CaH4Se2Br2 (C2/m)

CaH4Se2Br2 was built from MgH4O2I2 (C2/m; itself a constructed crystal) by replacing I by Br, then replacing Mg by Ca, then replacing O by Se.

How was it computed?
The geometry is from HSE06 (our DFT code, 420 eV cutoff) under symmetry constraints. Values from r2SCAN (our DFT code) and the machine-learned potential MACE-MPA-0+D3(BJ) follow a separate relaxation.

Computing times, on virtual CPUs of a shared AMD EPYC server
Method | k-points | One run
HSE06 (our DFT code) | 3×3×5 | 54 s on 1 CPU
r2SCAN (our DFT code) | 3×3×5 | 26 s on 1 CPU
TASK (GPAW) | 3×3×5 | not given
B3LYP (our DFT code) | 2×2×4 | 46 s on 1 CPU
HSE06+BSE (VASP) | 4×4×7 | not given
MACE-MPA-0+D3(BJ) | n/a | under 1 s on 1 CPU
One run is the wall time to compute the 9-atom cell from scratch, at fixed geometry with those k-points, plus any analysis of its bands, orbitals and charges, which differs between methods. Semilocal runs correct the energies, forces and stresses of B3LYP (our DFT code) for a coarse k-mesh, and a single run's time leaves them out. The time of a method with +BSE in its name includes its semilocal bands and screening, but not the run whose gap it borrows.

The cell's proportions changed by 65% as it relaxed. A machine-learned potential finds that this structure, once disturbed, distorts and gains at least 49 meV per atom. The formation energy's elemental references include the Br2 molecule.

Where are the atoms?
The crystal is monoclinic (C2/m). Its primitive cell in POSCAR format:
CaH4Se2Br2
1.0
4.424 -6.1313 0.3043
4.424 6.1313 0.3043
-0.858 0 4.1145
H Se Ca Br
4 2 1 2
Direct
0.7592 0.4302 0.1928
0.2408 0.5698 0.8072
0.5698 0.2408 0.8072
0.4302 0.7592 0.1928
0.7447 0.2553 0
0.2553 0.7447 0
0 0 0
0.2201 0.2201 0.5556
0.7799 0.7799 0.4444

What is known of its stability?
At 0 K, HSE06 finds it unstable, with imaginary vibration at the zone centre (down to 275i cm⁻¹).

What does the calculation predict?
Method | Band gap (eV) | Formation energy (eV/atom) | Volume per atom (Å³) | Harmonic-mean electron mass (m_e)
HSE06 | 4.37 | −0.721 | 25.16 | n/a
r2SCAN | 3.44 | −0.758 | 23.12 | 0.797
MACE-MPA-0+D3(BJ) | n/a | −0.766 | 22.01 | n/a

The hybrid B3LYP in our DFT code disagrees on the volume per atom, giving 28.05 Å³. TM in the program VASP has no result, as it relaxes the crystal to another structure. Excitons were added by the Bethe-Salpeter equation (HSE06+BSE, in VASP), on PBEsol bands moved rigidly to the gap of HSE06. In tests, such excitons' binding energies lay up to 35% above those of published calculations. The ions are held still. In a polar crystal their screening weakens the real binding, at times severalfold if it is well under 1 eV. The equation's k-mesh and limited bands can put its refractive index 5% off, or 10% near the absorption edge. HSE06's gap is often 1 to 3 eV too narrow in a wide-gap crystal, and about 1 eV in a thin film, which puts the excitons too low by as much, and an index up to 15% too high. In HSE06+BSE, the lowest direct exciton's binding energy is 1.17 eV, the lowest bright exciton's energy is 3.60 eV and the mean refractive index at 589 nm is 1.93. The binding energy counts from the smallest direct gap, and that exciton is dark or weak.